Relaxed structures from a DFT study of NMe3 adsorbed on bare θ-TaN(0001), ending in Ta

They can include metastable forms and reference structures, such as a clean host or a free molecule. Learned potentials proposed many of the starting structures, and made any amorphous part.

A slab (C3H9N37Ta48), relaxed in r2SCAN+rVV10 with the first 36 atoms held:
97
Lattice="10.1499 0 0 -5.0749 8.79 0 0 0 30" pbc="T T F"
Ta 0 0 5
Ta 5.075 0 5
Ta 2.537 1.465 5
Ta 7.612 1.465 5
Ta 0 2.93 5
Ta 5.075 2.93 5
Ta -2.537 4.395 5
Ta 2.537 4.395 5
Ta 0 5.86 5
Ta 5.075 5.86 5
Ta -2.537 7.325 5
Ta 2.537 7.325 5
N 3.383 0 6.44
N 8.458 0 6.44
N 0.846 1.465 6.44
N 5.921 1.465 6.44
N -1.692 2.93 6.44
N 3.383 2.93 6.44
N 0.846 4.395 6.44
N 5.921 4.395 6.44
N -1.692 5.86 6.44
N 3.383 5.86 6.44
N -4.229 7.325 6.44
N 0.846 7.325 6.44
Ta 0 0 7.88
Ta 5.075 0 7.88
Ta 2.537 1.465 7.88
Ta 7.612 1.465 7.88
Ta 0 2.93 7.88
Ta 5.075 2.93 7.88
Ta -2.537 4.395 7.88
Ta 2.537 4.395 7.88
Ta 0 5.86 7.88
Ta 5.075 5.86 7.88
Ta -2.537 7.325 7.88
Ta 2.537 7.325 7.88
N 3.382 -0.001 9.321
N 8.461 -0.001 9.326
N 0.843 1.461 9.326
N 5.921 1.464 9.322
N 3.382 2.929 9.322
N 8.458 2.929 9.321
N 0.845 4.394 9.322
N 5.92 4.395 9.321
N -1.692 5.859 9.322
N 3.383 5.86 9.321
N -4.231 7.327 9.326
N 0.846 7.325 9.322
Ta 5.076 0 10.766
Ta 2.536 1.462 10.769
Ta 7.616 1.465 10.77
Ta -0.002 2.927 10.769
Ta 5.075 2.93 10.765
Ta -2.538 4.396 10.766
Ta 2.537 4.394 10.766
Ta 0 5.86 10.765
Ta 5.073 5.863 10.769
Ta -2.539 7.328 10.77
Ta 2.541 7.325 10.769
Ta 5.074 8.789 10.787
N 3.387 -0.001 12.175
N 0.841 1.458 12.194
N 5.924 1.465 12.172
N 3.381 2.925 12.171
N 8.455 2.933 12.175
N 0.842 4.391 12.171
N 5.916 4.396 12.171
N -1.693 5.862 12.172
N 3.38 5.855 12.175
N 0.848 7.321 12.171
N 5.917 7.329 12.195
N 3.389 8.788 12.195
Ta 2.551 1.482 13.634
Ta 7.584 1.47 13.636
Ta 5.073 2.928 13.642
Ta 0.007 2.951 13.633
Ta 2.53 4.383 13.642
Ta 7.605 4.403 13.643
Ta 5.084 5.832 13.636
Ta -0.001 5.857 13.642
Ta -2.519 7.303 13.636
Ta 2.509 7.319 13.635
Ta 0.01 8.788 13.643
Ta 5.074 8.788 13.765
N 5.054 8.754 16.173
H 1.871 0.882 16.417
H 8.384 1.143 16.392
H -0.234 2.056 16.418
H 4.901 6.651 16.368
H 3.343 7.52 16.369
H -3.177 7.888 16.396
C 9.421 1.138 16.736
C 4.381 7.548 16.709
C -3.726 8.768 16.737
H 9.432 1.084 17.833
H 4.396 7.573 17.807
H -3.779 8.753 17.834

A slab (C3H9N37Ta48), relaxed in r2SCAN+rVV10 with the first 36 atoms held:
97
Lattice="10.1499 0 0 -5.0749 8.79 0 0 0 30" pbc="T T F"
Ta 0 0 5
Ta 5.075 0 5
Ta 2.537 1.465 5
Ta 7.612 1.465 5
Ta 0 2.93 5
Ta 5.075 2.93 5
Ta -2.537 4.395 5
Ta 2.537 4.395 5
Ta 0 5.86 5
Ta 5.075 5.86 5
Ta -2.537 7.325 5
Ta 2.537 7.325 5
N 3.383 0 6.44
N 8.458 0 6.44
N 0.846 1.465 6.44
N 5.921 1.465 6.44
N -1.692 2.93 6.44
N 3.383 2.93 6.44
N 0.846 4.395 6.44
N 5.921 4.395 6.44
N -1.692 5.86 6.44
N 3.383 5.86 6.44
N -4.229 7.325 6.44
N 0.846 7.325 6.44
Ta 0 0 7.88
Ta 5.075 0 7.88
Ta 2.537 1.465 7.88
Ta 7.612 1.465 7.88
Ta 0 2.93 7.88
Ta 5.075 2.93 7.88
Ta -2.537 4.395 7.88
Ta 2.537 4.395 7.88
Ta 0 5.86 7.88
Ta 5.075 5.86 7.88
Ta -2.537 7.325 7.88
Ta 2.537 7.325 7.88
N 0.845 1.464 9.322
N 5.92 1.465 9.322
N 3.383 2.929 9.321
N 8.457 2.929 9.322
N 0.846 4.395 9.322
N 5.919 4.397 9.326
N -1.693 5.859 9.321
N 3.386 5.859 9.326
N 0.846 7.324 9.322
N 5.918 7.321 9.325
N -1.693 8.789 9.322
N 3.383 8.789 9.321
Ta 5.075 0 10.765
Ta 2.537 1.464 10.766
Ta 7.612 1.466 10.766
Ta 0 2.93 10.765
Ta 5.073 2.933 10.769
Ta -2.539 4.398 10.77
Ta 2.541 4.395 10.769
Ta 0.001 5.86 10.766
Ta 5.074 5.859 10.787
Ta -2.539 7.322 10.769
Ta 2.541 7.325 10.77
Ta 5.073 8.787 10.769
N 8.455 0.003 12.175
N 0.842 1.461 12.171
N 5.916 1.466 12.171
N -1.694 2.932 12.172
N 3.38 2.925 12.175
N 0.848 4.391 12.171
N 5.917 4.399 12.195
N -1.688 5.859 12.175
N 3.389 5.858 12.195
N 0.849 7.325 12.172
N 5.916 7.318 12.194
N -1.694 8.785 12.171
Ta 0.007 0.021 13.633
Ta 2.53 1.453 13.642
Ta 7.605 1.473 13.643
Ta -0.001 2.927 13.642
Ta 5.084 2.902 13.636
Ta -2.519 4.373 13.636
Ta 2.509 4.388 13.635
Ta 0.01 5.858 13.643
Ta -2.523 7.342 13.634
Ta 2.509 7.33 13.636
Ta -0.002 8.788 13.642
Ta 5.074 5.858 13.765
N 5.052 5.828 16.171
H 4.919 3.724 16.367
H 3.353 4.579 16.368
H 6.979 4.98 16.396
H -3.215 6.763 16.413
H 3.296 6.991 16.387
H 4.82 7.918 16.415
C 4.39 4.617 16.708
C 6.422 5.856 16.736
C 4.332 6.995 16.732
H 4.404 4.642 17.806
H 6.369 5.843 17.833
H 4.342 6.942 17.829

A slab (C3H9N37Ta48), relaxed in r2SCAN+rVV10 with the first 36 atoms held:
97
Lattice="10.1499 0 0 -5.0749 8.79 0 0 0 30" pbc="T T F"
Ta 0 0 5
Ta 5.075 0 5
Ta 2.537 1.465 5
Ta 7.612 1.465 5
Ta 0 2.93 5
Ta 5.075 2.93 5
Ta -2.537 4.395 5
Ta 2.537 4.395 5
Ta 0 5.86 5
Ta 5.075 5.86 5
Ta -2.537 7.325 5
Ta 2.537 7.325 5
N 3.383 0 6.44
N 8.458 0 6.44
N 0.846 1.465 6.44
N 5.921 1.465 6.44
N -1.692 2.93 6.44
N 3.383 2.93 6.44
N 0.846 4.395 6.44
N 5.921 4.395 6.44
N -1.692 5.86 6.44
N 3.383 5.86 6.44
N -4.229 7.325 6.44
N 0.846 7.325 6.44
Ta 0 0 7.88
Ta 5.075 0 7.88
Ta 2.537 1.465 7.88
Ta 7.612 1.465 7.88
Ta 0 2.93 7.88
Ta 5.075 2.93 7.88
Ta -2.537 4.395 7.88
Ta 2.537 4.395 7.88
Ta 0 5.86 7.88
Ta 5.075 5.86 7.88
Ta -2.537 7.325 7.88
Ta 2.537 7.325 7.88
N 3.383 -0.001 9.322
N 8.457 0 9.322
N 0.845 1.465 9.322
N 5.92 1.465 9.324
N 3.385 2.929 9.323
N 8.457 2.929 9.323
N 0.845 4.394 9.322
N 5.921 4.393 9.324
N -1.693 5.857 9.323
N 3.383 5.859 9.321
N -4.229 7.324 9.322
N 0.845 7.324 9.322
Ta 0 0.001 10.767
Ta 5.074 0 10.769
Ta 2.539 1.465 10.767
Ta 7.611 1.467 10.772
Ta 0.001 2.931 10.768
Ta 5.077 2.929 10.774
Ta 2.539 4.396 10.767
Ta 7.611 4.392 10.773
Ta -0.001 5.858 10.768
Ta 5.075 5.86 10.768
Ta -2.538 7.324 10.767
Ta 2.537 7.326 10.767
N 8.455 0.001 12.177
N 0.85 1.464 12.174
N 5.918 1.461 12.186
N -1.688 2.929 12.186
N 3.386 2.928 12.181
N 0.849 4.394 12.176
N 5.919 4.395 12.188
N -1.694 5.856 12.18
N 3.381 5.862 12.175
N 0.841 7.32 12.174
N 5.918 7.327 12.175
N -1.694 8.786 12.176
Ta 0 0 13.645
Ta 2.531 1.463 13.642
Ta 0.015 2.924 13.643
Ta 2.534 4.393 13.642
Ta 0.002 5.861 13.643
Ta 5.066 5.87 13.638
Ta -2.539 7.325 13.641
Ta 2.534 7.323 13.644
Ta -0.005 8.775 13.642
Ta 7.628 1.44 13.657
Ta 5.059 2.932 13.671
Ta -2.53 4.408 13.671
H 5.455 2.512 15.808
H 7.806 3.851 15.806
H 7.604 1.47 16.25
C 5.402 2.92 16.877
H 4.894 3.88 16.874
C 7.486 4.103 16.876
H 6.924 5.033 16.876
C 7.437 1.763 17.318
H 4.817 2.171 17.41
N 6.727 3.014 17.398
H -1.719 4.221 17.405
H 6.863 0.961 17.782
H 8.418 1.843 17.784

A slab (C3H9N37Ta48), relaxed in rev-vdW-DF2 with the first 36 atoms held:
97
Lattice="10.1844 0 0 -5.0922 8.8199 0 0 0 30.102" pbc="T T F"
Ta 0 0 5.017
Ta 5.092 0 5.017
Ta 2.546 1.47 5.017
Ta 7.638 1.47 5.017
Ta 0 2.94 5.017
Ta 5.092 2.94 5.017
Ta -2.546 4.41 5.017
Ta 2.546 4.41 5.017
Ta 0 5.88 5.017
Ta 5.092 5.88 5.017
Ta -2.546 7.35 5.017
Ta 2.546 7.35 5.017
N 3.394 0 6.462
N 8.487 0 6.462
N 0.849 1.47 6.462
N 5.941 1.47 6.462
N -1.698 2.94 6.462
N 3.395 2.94 6.462
N 0.849 4.41 6.462
N 5.941 4.41 6.462
N -1.698 5.88 6.462
N 3.394 5.88 6.462
N -4.243 7.35 6.462
N 0.849 7.35 6.462
Ta 0 0 7.907
Ta 5.092 0 7.907
Ta 2.546 1.47 7.907
Ta 7.638 1.47 7.907
Ta 0 2.94 7.907
Ta 5.092 2.94 7.907
Ta -2.546 4.41 7.907
Ta 2.546 4.41 7.907
Ta 0 5.88 7.907
Ta 5.092 5.88 7.907
Ta -2.546 7.35 7.907
Ta 2.546 7.35 7.907
N 3.394 0 9.353
N 8.49 -0.001 9.357
N 0.846 1.466 9.357
N 5.941 1.469 9.354
N -1.697 2.939 9.353
N 3.394 2.939 9.354
N 0.848 4.409 9.354
N 5.941 4.41 9.353
N -1.698 5.88 9.354
N 3.395 5.88 9.353
N 0.849 7.35 9.353
N -4.245 7.352 9.357
Ta 0 -0.001 10.822
Ta 5.093 0 10.802
Ta 2.544 1.468 10.805
Ta 7.641 1.47 10.806
Ta -0.001 2.937 10.805
Ta 5.092 2.94 10.802
Ta -2.546 4.41 10.802
Ta 2.546 4.41 10.803
Ta 0 5.88 10.802
Ta 5.091 5.883 10.805
Ta -2.548 7.352 10.806
Ta 2.549 7.35 10.805
N 3.397 -0.001 12.217
N 0.843 1.461 12.236
N 5.942 1.469 12.214
N 3.393 2.937 12.214
N 8.485 2.941 12.217
N 0.847 4.408 12.214
N 5.938 4.41 12.214
N -1.699 5.88 12.214
N 3.393 5.877 12.217
N 0.85 7.348 12.213
N 5.936 7.356 12.238
N 3.403 8.819 12.238
Ta 2.558 1.484 13.676
Ta 7.614 1.473 13.678
Ta 5.091 2.938 13.685
Ta 0.006 2.958 13.676
Ta 2.542 4.404 13.686
Ta 7.633 4.414 13.686
Ta -0.001 5.878 13.685
Ta 5.101 5.857 13.677
Ta -2.531 7.33 13.677
Ta 2.521 7.346 13.677
Ta 0.006 8.817 13.686
Ta 5.091 8.819 13.805
N 5.076 8.793 16.245
H 4.928 6.679 16.438
H 3.359 7.55 16.439
H 1.884 0.9 16.471
H 8.413 1.155 16.452
H -0.232 2.076 16.472
H -3.177 7.926 16.455
C 9.456 1.152 16.802
C 4.403 7.583 16.784
C -3.732 8.811 16.802
H 9.467 1.107 17.908
H 4.418 7.608 17.891
H -3.776 8.799 17.909

A slab (C3H9N37Ta48), relaxed in vdW-DF2 with the first 36 atoms held:
97
Lattice="10.427 0 0 -5.2135 9.03 0 0 0 30.819" pbc="T T F"
Ta 0 0 5.137
Ta 5.214 0 5.137
Ta 2.606 1.505 5.137
Ta 7.82 1.505 5.137
Ta 0 3.01 5.137
Ta 5.214 3.01 5.137
Ta -2.606 4.515 5.137
Ta 2.606 4.515 5.137
Ta 0 6.02 5.137
Ta 5.213 6.02 5.137
Ta -2.606 7.525 5.137
Ta 2.606 7.525 5.137
N 3.475 0 6.616
N 8.689 0 6.616
N 0.869 1.505 6.616
N 6.083 1.505 6.616
N -1.738 3.01 6.616
N 3.475 3.01 6.616
N 0.869 4.515 6.616
N 6.083 4.515 6.616
N -1.738 6.02 6.616
N 3.475 6.02 6.616
N -4.345 7.525 6.616
N 0.869 7.525 6.616
Ta 0 0 8.095
Ta 5.214 0 8.095
Ta 2.606 1.505 8.095
Ta 7.82 1.505 8.095
Ta 0 3.01 8.095
Ta 5.214 3.01 8.095
Ta -2.606 4.515 8.095
Ta 2.606 4.515 8.095
Ta 0 6.02 8.095
Ta 5.213 6.02 8.095
Ta -2.606 7.525 8.095
Ta 2.606 7.525 8.095
N 3.474 -0.001 9.575
N 8.692 -0.001 9.581
N 0.866 1.501 9.581
N 6.082 1.504 9.575
N -1.738 3.009 9.575
N 3.475 3.009 9.575
N 0.869 4.514 9.575
N 6.083 4.515 9.575
N -1.739 6.019 9.575
N 3.475 6.02 9.575
N -4.347 7.528 9.581
N 0.869 7.525 9.575
Ta 0 -0.001 11.086
Ta 5.214 0 11.06
Ta 2.605 1.502 11.063
Ta 7.824 1.505 11.064
Ta -0.001 3.007 11.063
Ta 5.213 3.01 11.059
Ta -2.607 4.515 11.06
Ta 2.606 4.514 11.06
Ta 0 6.02 11.059
Ta 5.212 6.023 11.063
Ta -2.609 7.528 11.064
Ta 2.61 7.525 11.063
N 0.864 1.496 12.523
N 6.084 1.504 12.495
N 3.474 3.006 12.495
N 8.687 3.011 12.498
N 0.866 4.511 12.495
N 6.079 4.515 12.495
N -1.74 6.021 12.495
N 3.473 6.016 12.498
N 0.871 7.522 12.495
N 6.078 7.53 12.524
N -1.736 9.029 12.498
N 3.482 9.028 12.524
Ta 2.621 1.523 14.007
Ta 7.79 1.506 14.008
Ta 0.009 3.031 14.007
Ta 5.211 3.007 14.017
Ta 2.604 4.51 14.019
Ta 7.816 4.515 14.019
Ta -0.001 6.017 14.017
Ta 5.224 5.992 14.007
Ta -2.591 7.5 14.008
Ta 2.577 7.521 14.007
Ta 0.003 9.027 14.019
Ta 5.213 9.029 14.162
N 5.205 9.015 16.759
H 1.929 0.85 16.979
H 8.699 1.231 16.971
H -0.178 2.1 16.98
H 4.985 6.902 16.966
H 3.457 7.808 16.967
H -3.304 8.104 16.972
C -0.695 1.202 17.317
C 4.491 7.81 17.31
C -3.825 8.997 17.316
H 9.745 1.168 18.414
H 4.507 7.835 18.407
H -3.86 8.993 18.414
